Relaxed structures from a DFT study of these cases:
- Al on In's site with added H near the interface of amorphous Al2O3 on amorphous In3GaZn2O8
- Al on In's site near the interface of amorphous Al2O3 on amorphous In3GaZn2O8

They can include metastable forms and reference structures, such as a clean host or a free molecule. Learned potentials proposed many of the starting structures, and made any amorphous part.

A periodic cell (Al53Ga10HIn29O158Zn20, charge +1), relaxed in r2SCAN:
271
Lattice="11 0 0 0 11 0 0 0 26.1985" pbc="T T T"
O 0.326 10.07 0.205
O 7.53 9.475 0.253
In 8.226 3.518 0.411
O 5.528 7.162 0.619
In 2.555 3.746 0.658
Zn 6.926 0.243 0.803
Zn 3.59 0.343 0.774
O 9.219 5.181 1.014
Ga 5.725 5.277 1.055
In 3.454 7.458 1.104
In 9.389 9.109 1.088
O 5.976 3.196 1.158
O 1.304 7.733 1.154
O 3.851 5.218 1.433
In 0.089 6.021 1.428
Zn 0.048 2.399 1.632
O 9.176 2.235 1.709
O 3.272 9.678 1.741
O 3.299 2.035 1.922
Zn 1.335 9.726 1.954
O 1.036 3.962 2.28
O 5.862 0.116 2.436
O 9.459 7.486 2.412
O 0.87 0.781 2.583
O 8.867 10.518 2.585
Zn 8.459 5.73 2.722
In 5.337 2.124 2.806
O 6.523 5.643 2.77
O 3.941 7.27 3.164
Zn 4.141 5.2 3.434
Ga 10.328 0.085 3.545
Ga 2.35 1.534 3.482
Zn 8.882 2.744 3.527
O 0.592 6.499 3.615
O 0.259 9.434 3.641
In 4.301 9.463 3.563
O 7.174 1.983 3.945
O 9.448 4.518 4.029
Ga 10.225 7.729 4.114
In 7.281 10.707 4.146
O 4.723 3.533 4.226
O 6.165 8.933 4.231
O 3.582 0.385 4.288
In 0.663 4.427 4.329
Zn 2.329 7.122 4.298
O 10.063 1.532 4.606
In 6.437 6.898 4.595
O 2.669 5.29 4.85
O 1.796 2.575 4.901
O 8.57 7.14 5.023
O 2.97 8.725 5.218
Zn 1.204 9.501 5.375
In 6.34 2.898 5.631
O 8.902 10.192 5.55
O 6.871 5.012 5.722
O 10.896 8.086 5.896
O 6.379 0.506 5.99
Zn 4.338 0.516 6.064
In 8.981 5.021 6.075
In 3.178 3.877 6.196
O 0.125 4.835 6.328
O 5.157 6.918 6.276
In 9.168 1.079 6.466
Zn 1.216 1.574 6.529
O 4.562 2.387 6.654
O 8.145 2.978 6.788
In 8.947 8.434 6.823
O 1.296 10.646 6.877
Zn 0.43 6.563 7.074
In 3.906 8.274 7.106
Zn 5.855 5.479 7.347
O 10.655 1.929 7.541
O 4.341 10.307 7.641
O 2.156 2.833 7.745
O 9.398 6.45 7.678
O 1.833 7.746 7.884
O 7.194 8.754 7.899
In 6.455 10.77 7.996
O 4.208 4.716 8.155
Ga 1.018 9.467 8.229
O 8.371 0.56 8.374
In 4.021 2.571 8.743
O 10.243 9.168 8.757
In 7.77 2.786 8.876
O 5.96 1.69 8.963
O 6.841 4.901 8.999
In 0.408 3.03 9.088
O 4.409 7.999 9.213
Zn 8.702 5.611 9.281
O 9.459 3.847 9.704
Zn 2.374 7.458 9.815
In 6.59 8.099 9.759
O 1.896 9.64 9.867
In 4.026 10.084 9.913
In 9.332 0.108 10.125
O 3.33 1.07 10.055
In 4.909 5.217 10.139
Ga 10.224 8.057 10.293
O 6.143 10.114 10.252
O 10.911 1.366 10.388
O 1.876 3.728 10.387
O 8.556 7.235 10.42
Zn 1.536 0.435 10.648
O 0.592 6.904 10.609
O 4.685 3.249 10.79
O 7.971 1.67 10.877
Zn 5.966 1.556 10.961
O 3.275 6.293 11.116
O 6.057 6.673 11.261
O 10.008 9.575 11.44
Ga 3.02 2.727 11.572
In 9.21 2.983 11.847
In 1.45 5.293 11.836
O 3.864 9.464 12.089
Zn 7.892 6.51 12.208
O 2.121 1.26 12.339
O 10.85 3.982 12.406
In 4.512 7.407 12.472
O 7.938 4.623 12.568
O 5.335 1.125 12.73
O 2.86 4.04 12.867
Zn 5.486 10.243 13.041
Ga 10.014 9.09 13.209
O 9.986 1.377 13.288
O 8.569 7.938 13.389
Ga 0.811 1.438 13.574
O 6.041 8.385 13.633
In 2.443 9.457 13.637
O 0.605 8.386 13.736
O 0.866 5.667 13.994
Al 10.931 4.219 14.133
O 3.238 7.469 14.05
Ga 5.88 2.064 14.184
O 5.622 3.901 14.209
Al 7.474 4.253 14.233
O 7.682 2.463 14.424
Zn 3.758 4.421 14.413
Al 7.559 8.976 14.499
O 1.26 10.93 14.553
O 0.886 2.868 14.728
O 6.675 10.553 14.683
O 9.328 9.933 14.767
Al 0.693 7.078 14.937
O 9.4 4.527 14.963
H 5.643 7.933 14.956
In 9.106 1.139 15.207
O 7.205 5.687 15.342
O 3 9.37 15.718
O 10.104 7.264 15.806
O 5.261 1.547 15.912
O 3.946 5.73 15.927
Al 8.895 5.946 15.924
Al 3.468 7.594 15.906
O 5.427 7.643 15.932
Al 6.218 0.082 16.307
O 2.963 3.487 16.287
O 1.797 6.857 16.267
O 7.918 8.531 16.318
Al 9.712 8.969 16.273
Al 1.763 10.522 16.256
Al 5.686 5.794 16.37
Al 1.178 2.628 16.49
O 10.35 2.071 16.688
Al 2.292 5.156 16.718
O 7.89 0.382 16.843
O 1.997 1.13 16.878
O 0.219 9.718 16.914
Al 4.5 2.826 16.951
O 0.596 4.307 17.017
O 5.687 4.155 17.22
O 5.45 9.84 17.302
Al 9.76 3.588 17.413
Al 6.49 8.289 17.392
O 8.843 5.159 17.503
O 8.013 2.881 17.821
O 6.571 6.449 17.883
O 3.772 7.755 17.854
Al 7.229 4.439 18.091
O 2.54 10.252 18.203
Al 4.05 9.415 18.311
Al 7.902 1.241 18.383
O 4.16 2.001 18.443
O 2.493 5.3 18.464
Al 2.486 1.128 18.722
Al 0.781 9.635 18.667
O 1.39 2.589 18.814
Al 2.638 6.969 18.958
O 6.423 0.611 19.13
Al 1.065 4.38 19.131
O 6.811 8.587 19.146
O 10.16 3.512 19.197
O 1.261 8.016 19.154
O 10.089 9.118 19.252
O 9.297 0.919 19.41
O 10.986 5.773 19.441
O 0.75 0.224 19.557
Al 10.853 1.872 19.564
Al 7.154 6.847 19.637
O 7.447 4.777 19.832
Al 10.607 7.461 19.906
Al 5.03 1.561 19.967
Al 9.378 5.067 19.96
O 8.863 6.84 20.003
O 4.497 9.383 20.099
Al 6.34 10.008 20.258
Al 9.442 10.373 20.275
O 3.298 0.901 20.409
O 3.358 6.811 20.553
O 5.866 6.423 20.808
O 1.78 4.337 20.919
O 5.875 2.859 20.951
O 7.924 10.226 21.053
O 0.404 1.921 21.29
Al 6.08 4.67 21.301
Al 4.768 7.789 21.279
O 5.528 0.387 21.363
Al 0.92 0.206 21.483
O 2.036 9.832 21.535
Al 3.754 10.498 21.478
O 9.783 4.665 21.632
O 0.094 7.449 21.619
Al 2.889 5.525 21.656
O 10.375 10.415 21.744
O 6.126 8.799 21.919
Al 1.327 3.114 22.112
O 4.316 4.601 22.194
Al 6.465 1.698 22.302
Al 1.648 8.177 22.389
Al 0.056 5.779 22.534
O 3.585 8.297 22.578
Al 7.495 9.589 22.644
O 8.126 2.312 22.688
O 7.127 4.884 22.81
O 1.833 6.331 22.815
O 2.726 2.442 23.015
Al 8.766 4.12 22.981
O 0.585 4.071 23.344
O 3.944 10.931 23.289
O 0.991 0.437 23.43
Al 10.384 9.998 23.439
O 6.969 0.094 23.546
Al 4.105 3.431 23.518
O 8.911 8.908 23.47
O 5.545 2.41 23.681
O 9.752 5.897 23.771
Al 2.622 0.883 23.885
O 0.69 8.82 23.859
O 4.936 6.431 24.073
Al 6.489 5.766 24.234
Al 4.087 7.909 24.21
Al 8.521 1.535 24.262
Al 9.179 7.389 24.427
Al 5.367 10.804 24.352
O 9.794 0.331 24.563
O 9.299 3.366 24.602
O 7.487 7.117 24.847
O 5.339 9.096 24.809
Al 0.03 3.851 24.981
O 3.972 3.4 25.303
O 2.765 8.052 25.345
Al 0.499 0.606 25.358
O 2.319 0.629 25.561
O 7.424 1.788 25.649
Al 5.652 2.596 25.591
O 6.546 4.602 25.57
Al 0.969 8.411 25.624
O 5.153 0.769 25.83
O 10.209 7.779 25.797
Al 6.497 8.219 25.835
O 0.415 2.327 25.863
O 0.989 4.951 25.978

A periodic cell (Al53Ga10HIn29O158Zn20, net moment 1 μB), relaxed in r2SCAN:
271
Lattice="11 0 0 0 11 0 0 0 26.1985" pbc="T T T"
O 7.522 9.46 0.241
O 0.319 10.049 0.198
In 8.22 3.503 0.415
O 5.524 7.14 0.624
In 2.544 3.72 0.676
Zn 6.925 0.228 0.808
Zn 3.58 0.323 0.776
O 9.195 5.17 1.031
Ga 5.721 5.255 1.063
In 3.439 7.431 1.1
In 9.378 9.08 1.086
O 5.96 3.175 1.159
O 1.284 7.704 1.15
O 3.845 5.195 1.432
In 0.076 5.986 1.448
Zn 0.045 2.366 1.642
O 9.172 2.218 1.704
O 3.268 9.65 1.73
O 3.292 2.006 1.939
Zn 1.331 9.694 1.949
O 1.028 3.929 2.293
O 5.849 0.09 2.429
O 9.441 7.465 2.416
O 0.869 0.74 2.574
O 8.86 10.504 2.56
In 5.332 2.1 2.815
O 6.503 5.6 2.789
Zn 8.445 5.709 2.753
O 3.915 7.247 3.157
Zn 4.152 5.177 3.433
Ga 10.321 0.038 3.54
Ga 2.336 1.484 3.497
Zn 8.886 2.718 3.53
O 0.564 6.459 3.627
O 0.251 9.389 3.629
In 4.293 9.419 3.564
O 7.178 1.949 3.928
O 9.459 4.487 4.045
Ga 10.206 7.701 4.122
In 7.274 10.662 4.13
O 6.162 8.878 4.212
O 3.559 0.326 4.3
O 4.729 3.504 4.254
Zn 2.305 7.073 4.287
In 0.665 4.388 4.359
O 10.102 1.513 4.577
In 6.424 6.845 4.64
O 2.663 5.244 4.824
O 1.81 2.529 4.933
O 8.559 7.086 5.018
O 2.948 8.659 5.232
Zn 1.193 9.448 5.364
O 8.925 10.143 5.496
In 6.389 2.841 5.643
O 6.889 4.952 5.782
O 10.869 8.057 5.914
O 6.371 0.44 5.96
Zn 4.345 0.458 6.067
In 3.249 3.814 6.141
In 8.999 4.974 6.101
O 5.204 6.864 6.346
In 9.278 1.015 6.436
O 0.148 4.786 6.388
Zn 1.275 1.559 6.602
O 4.62 2.322 6.671
O 8.246 2.906 6.721
In 8.893 8.382 6.811
O 1.207 10.626 6.839
Zn 0.387 6.547 7.13
In 3.868 8.198 7.104
Zn 5.992 5.455 7.468
O 4.343 10.228 7.622
O 10.704 1.838 7.66
O 9.386 6.423 7.685
O 2.248 2.812 7.799
O 7.159 8.668 7.896
O 4.216 4.708 7.968
O 1.725 7.77 7.988
In 6.492 10.684 7.951
Ga 0.91 9.501 8.221
O 8.421 0.481 8.287
In 4.205 2.569 8.758
In 7.942 2.7 8.812
O 10.182 9.223 8.913
O 6.09 1.651 8.99
In 0.518 3.165 9.032
O 7.029 4.697 9.045
O 4.366 7.871 9.165
Zn 8.812 5.648 9.384
O 9.599 3.861 9.712
In 3.898 5.605 9.792
In 6.523 7.963 9.789
In 3.987 10.007 9.847
O 1.807 9.795 9.862
In 9.607 0.109 9.962
O 3.505 1.048 9.993
Zn 1.827 7.798 10.031
O 6.106 10.052 10.175
O 1.958 4.129 10.331
O 0.052 1.516 10.443
O 8.365 7.244 10.447
Zn 1.745 0.693 10.645
Ga 9.916 8.172 10.576
O 4.637 3.654 10.653
O 0.209 6.908 10.69
Zn 6.264 1.022 10.849
O 8.181 1.516 10.77
O 5.626 6.312 10.933
Zn 6.461 4.539 11.053
O 2.847 6.713 11.216
Ga 3.102 3.151 11.608
O 9.922 9.719 11.628
In 9.371 2.858 11.734
In 1.233 5.489 11.935
O 3.861 9.455 12.002
O 2.315 1.632 12.319
O 7.791 4.19 12.371
In 4.546 7.329 12.403
O 10.973 3.791 12.495
O 5.552 0.989 12.619
O 2.888 4.44 12.883
Zn 5.631 10.116 12.889
O 6.251 8.307 13.059
O 10.202 1.078 13.289
H 8.085 7.018 13.38
Ga 10.472 10.081 13.399
Ga 0.984 1.643 13.544
In 2.546 9.384 13.594
O 0.588 8.558 13.76
O 5.586 3.724 14.008
O 0.632 5.814 13.964
O 3.366 7.467 14.034
Ga 5.901 1.919 14.13
Al 7.455 4.117 14.151
Al 10.881 4.274 14.181
O 8.297 7.353 14.26
O 7.703 2.329 14.446
O 1.322 10.973 14.39
Zn 3.86 4.456 14.45
O 0.865 2.947 14.801
O 9.269 4.568 14.765
Al 6.892 8.453 14.758
O 6.398 10.199 14.791
O 9.419 10.067 14.898
Al 0.622 7.22 14.961
In 9.129 1.124 15.325
O 7.048 5.421 15.354
Al 8.76 6.088 15.676
O 3.03 9.397 15.681
O 5.23 1.504 15.871
O 3.984 5.763 15.944
O 10.153 7.283 15.948
Al 3.579 7.626 15.854
O 5.608 7.667 15.89
O 1.857 6.893 16.166
Al 1.759 10.52 16.181
Al 6.145 0.006 16.311
O 2.97 3.519 16.287
Al 9.657 8.965 16.276
Al 5.686 5.82 16.413
O 7.924 8.538 16.503
Al 1.186 2.668 16.573
O 10.343 2.132 16.728
Al 2.301 5.212 16.687
O 7.785 0.422 16.847
O 1.988 1.123 16.81
Al 4.504 2.81 16.934
O 0.244 9.737 16.882
O 0.586 4.371 16.999
O 5.641 4.144 17.272
O 8.8 5.205 17.328
Al 9.731 3.678 17.398
O 5.438 9.834 17.416
Al 6.475 8.273 17.484
O 8.015 2.918 17.843
O 3.792 7.759 17.839
O 6.549 6.42 17.945
Al 7.234 4.493 18.04
O 2.543 10.264 18.196
Al 7.856 1.275 18.381
O 4.144 1.963 18.417
O 2.478 5.327 18.44
Al 4.028 9.409 18.352
Al 0.779 9.646 18.623
Al 2.476 1.109 18.689
O 1.377 2.602 18.711
Al 2.644 6.984 18.941
Al 1.044 4.41 19.093
O 1.269 8.034 19.142
O 6.414 0.628 19.177
O 10.169 3.553 19.178
O 6.776 8.555 19.238
O 10.093 9.138 19.243
O 9.279 0.929 19.381
O 10.977 5.795 19.448
O 0.75 0.246 19.512
Al 10.834 1.886 19.506
Al 7.157 6.82 19.681
O 7.47 4.796 19.819
Al 10.605 7.484 19.897
Al 5.009 1.567 19.964
Al 9.377 5.085 19.984
O 8.867 6.855 20.043
O 4.47 9.384 20.136
Al 6.321 10.015 20.281
Al 9.419 10.385 20.257
O 3.271 0.917 20.406
O 3.365 6.809 20.538
O 5.863 2.863 20.949
O 1.781 4.326 20.884
O 5.866 6.412 20.856
O 7.912 10.242 21.064
O 0.405 1.935 21.236
Al 6.072 4.662 21.31
Al 4.765 7.792 21.292
Al 0.916 0.218 21.441
O 5.496 0.396 21.382
O 2.026 9.839 21.529
Al 3.736 10.515 21.482
O 9.787 4.649 21.64
Al 2.883 5.518 21.632
O 0.093 7.46 21.615
O 10.37 10.432 21.718
O 6.108 8.81 21.954
Al 1.319 3.115 22.09
O 4.299 4.593 22.195
Al 6.448 1.702 22.303
Al 1.644 8.177 22.383
Al 0.048 5.781 22.53
O 3.565 8.277 22.584
O 8.113 2.302 22.689
Al 7.493 9.592 22.651
O 7.122 4.868 22.817
O 1.823 6.316 22.794
O 2.712 2.436 23.004
Al 8.762 4.11 22.987
O 0.584 4.06 23.339
O 3.923 10.921 23.295
O 0.971 0.442 23.411
Al 10.394 10.007 23.415
Al 4.086 3.427 23.522
O 8.918 8.91 23.455
O 6.959 0.09 23.558
O 5.531 2.412 23.681
O 9.741 5.9 23.759
Al 2.601 0.879 23.881
O 0.69 8.82 23.853
O 4.925 6.413 24.082
Al 6.48 5.753 24.239
Al 4.072 7.889 24.213
Al 8.501 1.514 24.26
Al 9.167 7.391 24.414
Al 5.35 10.787 24.354
O 9.784 0.32 24.555
O 9.295 3.357 24.601
O 7.474 7.114 24.833
O 5.314 9.081 24.82
Al 0.031 3.825 24.978
O 3.953 3.383 25.306
O 2.745 8.021 25.343
Al 0.485 0.587 25.362
O 2.305 0.611 25.555
O 7.413 1.777 25.65
Al 5.638 2.582 25.594
O 6.538 4.588 25.572
Al 0.952 8.393 25.621
O 5.139 0.758 25.826
O 10.195 7.767 25.785
Al 6.482 8.204 25.837
O 0.403 2.304 25.864
O 0.975 4.925 25.987

A periodic cell (Al53Ga10HIn29O158Zn20, charge -1), relaxed in r2SCAN:
271
Lattice="11 0 0 0 11 0 0 0 26.1985" pbc="T T T"
O 7.528 9.461 0.229
O 0.326 10.048 0.183
In 8.2 3.512 0.424
O 5.51 7.141 0.603
In 2.541 3.707 0.682
Zn 6.964 0.24 0.813
Zn 3.59 0.316 0.778
O 9.197 5.177 1.004
O 5.954 3.168 1.147
Ga 5.711 5.256 1.055
In 3.426 7.43 1.098
O 1.273 7.7 1.139
In 9.382 9.075 1.089
O 3.838 5.192 1.422
In 0.084 5.968 1.457
O 9.157 2.217 1.691
Zn 0.035 2.332 1.656
O 3.265 9.642 1.721
O 3.282 1.997 1.932
Zn 1.325 9.705 1.951
O 1.015 3.912 2.285
O 5.854 0.096 2.402
O 9.443 7.456 2.409
O 8.859 10.511 2.543
O 0.857 0.716 2.589
Zn 8.445 5.706 2.736
In 5.323 2.096 2.812
O 6.505 5.598 2.766
O 3.908 7.24 3.149
Zn 4.157 5.182 3.431
Ga 2.33 1.467 3.496
Zn 8.883 2.719 3.523
Ga 10.294 0.002 3.596
O 0.567 6.443 3.617
O 0.249 9.367 3.623
In 4.287 9.408 3.564
O 7.174 1.95 3.918
O 9.455 4.492 4.031
Ga 10.212 7.684 4.117
In 7.266 10.664 4.115
O 4.733 3.51 4.244
O 6.17 8.873 4.18
O 3.581 0.329 4.284
Zn 2.305 7.065 4.298
In 0.664 4.369 4.359
O 10.111 1.534 4.565
In 6.43 6.845 4.638
O 2.659 5.235 4.813
O 1.818 2.52 4.931
O 8.565 7.093 5.016
O 2.953 8.656 5.225
Zn 1.196 9.438 5.362
O 8.975 10.164 5.437
In 6.392 2.847 5.636
O 6.89 4.957 5.774
O 10.883 8.041 5.909
O 6.384 0.428 5.951
Zn 4.353 0.452 6.062
In 3.256 3.814 6.138
In 9.001 4.979 6.094
O 5.208 6.873 6.345
In 9.283 1.032 6.426
O 0.147 4.775 6.385
Zn 1.293 1.546 6.604
O 4.627 2.314 6.662
O 8.251 2.914 6.715
In 8.913 8.392 6.803
O 1.224 10.616 6.837
Zn 0.394 6.534 7.139
In 3.863 8.196 7.111
Zn 5.998 5.466 7.467
O 4.347 10.23 7.625
O 10.718 1.821 7.662
O 9.394 6.425 7.681
O 2.255 2.81 7.794
O 7.177 8.678 7.885
In 6.494 10.686 7.949
O 4.227 4.7 7.963
O 1.73 7.765 7.993
Ga 0.919 9.499 8.226
O 8.425 0.486 8.273
In 4.21 2.569 8.753
In 7.937 2.703 8.805
O 10.185 9.221 8.911
O 6.09 1.646 8.987
In 0.522 3.17 9.019
O 7.032 4.699 9.047
O 4.372 7.874 9.174
Zn 8.813 5.652 9.375
O 9.603 3.865 9.707
In 3.914 5.605 9.79
In 6.532 7.962 9.777
In 3.992 10.014 9.848
O 1.811 9.794 9.871
In 9.608 0.11 9.953
O 3.502 1.06 10.005
Zn 1.84 7.788 10.033
O 6.113 10.053 10.186
O 1.965 4.115 10.334
O 0.045 1.526 10.45
O 8.371 7.241 10.45
Zn 1.735 0.686 10.647
Ga 9.924 8.169 10.57
O 4.65 3.649 10.658
O 0.219 6.906 10.702
Zn 6.268 1.023 10.848
O 8.182 1.515 10.769
O 5.638 6.31 10.942
Zn 6.474 4.54 11.056
O 2.856 6.704 11.227
Ga 3.11 3.126 11.596
O 9.926 9.715 11.63
In 9.38 2.867 11.71
In 1.242 5.474 11.93
O 3.873 9.458 12.012
O 2.317 1.613 12.327
O 7.801 4.188 12.387
In 4.555 7.338 12.397
O 10.977 3.782 12.504
O 5.561 0.99 12.627
O 2.88 4.405 12.888
Zn 5.649 10.114 12.879
O 6.262 8.306 13.069
O 10.207 1.065 13.306
H 8.09 7.01 13.389
Ga 10.469 10.07 13.395
Ga 0.987 1.638 13.547
In 2.553 9.389 13.596
O 0.596 8.559 13.776
O 5.597 3.724 14.028
O 0.643 5.807 13.97
O 3.377 7.469 14.038
Ga 5.906 1.917 14.137
Al 7.467 4.11 14.162
Al 10.888 4.268 14.184
O 8.301 7.342 14.271
Zn 3.872 4.471 14.432
O 1.335 10.976 14.409
O 7.706 2.325 14.47
O 0.863 2.939 14.812
O 9.282 4.56 14.789
Al 6.899 8.45 14.76
O 6.407 10.195 14.798
O 9.421 10.054 14.901
Al 0.631 7.213 14.963
In 9.142 1.115 15.323
O 7.061 5.412 15.371
Al 8.769 6.085 15.687
O 3.034 9.392 15.695
O 5.235 1.499 15.882
O 3.99 5.756 15.943
Al 3.584 7.623 15.852
O 5.616 7.661 15.895
O 10.164 7.276 15.956
O 1.864 6.885 16.172
Al 1.762 10.518 16.181
Al 6.153 0.003 16.315
O 2.97 3.512 16.299
Al 9.665 8.959 16.278
Al 5.69 5.814 16.416
O 7.934 8.527 16.511
Al 1.192 2.662 16.579
O 10.348 2.123 16.741
Al 2.309 5.204 16.688
O 1.992 1.117 16.824
O 7.795 0.414 16.851
Al 4.505 2.806 16.938
O 0.248 9.735 16.889
O 0.59 4.365 17.011
O 5.641 4.141 17.28
O 8.807 5.205 17.344
Al 9.734 3.674 17.395
O 5.444 9.829 17.419
Al 6.48 8.268 17.485
O 8.017 2.916 17.84
O 3.799 7.753 17.842
O 6.551 6.415 17.949
Al 7.237 4.491 18.041
O 2.547 10.26 18.21
Al 4.031 9.404 18.348
Al 7.859 1.273 18.38
O 4.147 1.961 18.423
O 2.483 5.322 18.442
Al 0.783 9.645 18.628
Al 2.479 1.106 18.695
O 1.382 2.599 18.72
Al 2.646 6.981 18.94
Al 1.044 4.408 19.087
O 1.27 8.029 19.14
O 6.417 0.626 19.173
O 10.17 3.549 19.177
O 6.778 8.55 19.237
O 10.096 9.136 19.247
O 9.279 0.929 19.385
O 10.978 5.795 19.443
O 0.748 0.245 19.516
Al 10.835 1.885 19.506
Al 7.157 6.815 19.682
O 7.471 4.79 19.821
Al 10.606 7.481 19.895
Al 5.013 1.562 19.967
Al 9.379 5.082 19.977
O 8.868 6.852 20.041
O 4.471 9.378 20.132
Al 6.321 10.01 20.278
Al 9.421 10.385 20.258
O 3.27 0.914 20.412
O 3.363 6.807 20.538
O 1.775 4.328 20.886
O 5.863 6.405 20.851
O 5.87 2.854 20.95
O 7.912 10.239 21.06
O 0.402 1.935 21.238
Al 6.073 4.654 21.307
Al 4.765 7.786 21.292
Al 0.916 0.22 21.448
O 5.496 0.387 21.375
O 2.021 9.834 21.52
Al 3.734 10.506 21.48
O 9.791 4.648 21.633
Al 2.882 5.515 21.631
O 0.094 7.457 21.611
O 10.368 10.434 21.72
O 6.112 8.801 21.946
Al 1.314 3.117 22.092
O 4.298 4.586 22.183
Al 6.456 1.686 22.309
Al 1.643 8.178 22.381
Al 0.048 5.78 22.528
O 3.564 8.284 22.579
Al 7.487 9.592 22.648
O 8.118 2.306 22.688
O 7.122 4.871 22.811
O 1.823 6.317 22.793
O 2.711 2.441 22.999
Al 8.766 4.125 22.985
O 0.578 4.061 23.341
O 3.921 10.921 23.288
O 0.98 0.445 23.403
O 8.913 8.91 23.448
Al 10.388 10.005 23.416
O 6.942 0.086 23.54
Al 4.088 3.427 23.518
O 5.531 2.412 23.674
O 9.726 5.901 23.743
O 0.688 8.822 23.845
Al 2.607 0.885 23.879
O 4.92 6.413 24.049
Al 6.473 5.756 24.232
Al 4.069 7.888 24.209
Al 8.533 1.552 24.267
Al 9.158 7.392 24.409
Al 5.347 10.785 24.35
O 9.79 0.328 24.546
O 9.299 3.361 24.596
O 7.465 7.119 24.823
O 5.312 9.079 24.81
Al 0.034 3.82 24.987
O 3.951 3.38 25.298
O 2.74 8.018 25.332
Al 0.493 0.584 25.361
O 2.312 0.616 25.552
O 7.417 1.78 25.637
Al 5.633 2.572 25.588
O 6.532 4.593 25.563
Al 0.948 8.392 25.617
O 5.137 0.758 25.814
O 10.189 7.776 25.769
Al 6.48 8.21 25.836
O 0.397 2.297 25.865
O 0.982 4.923 25.981
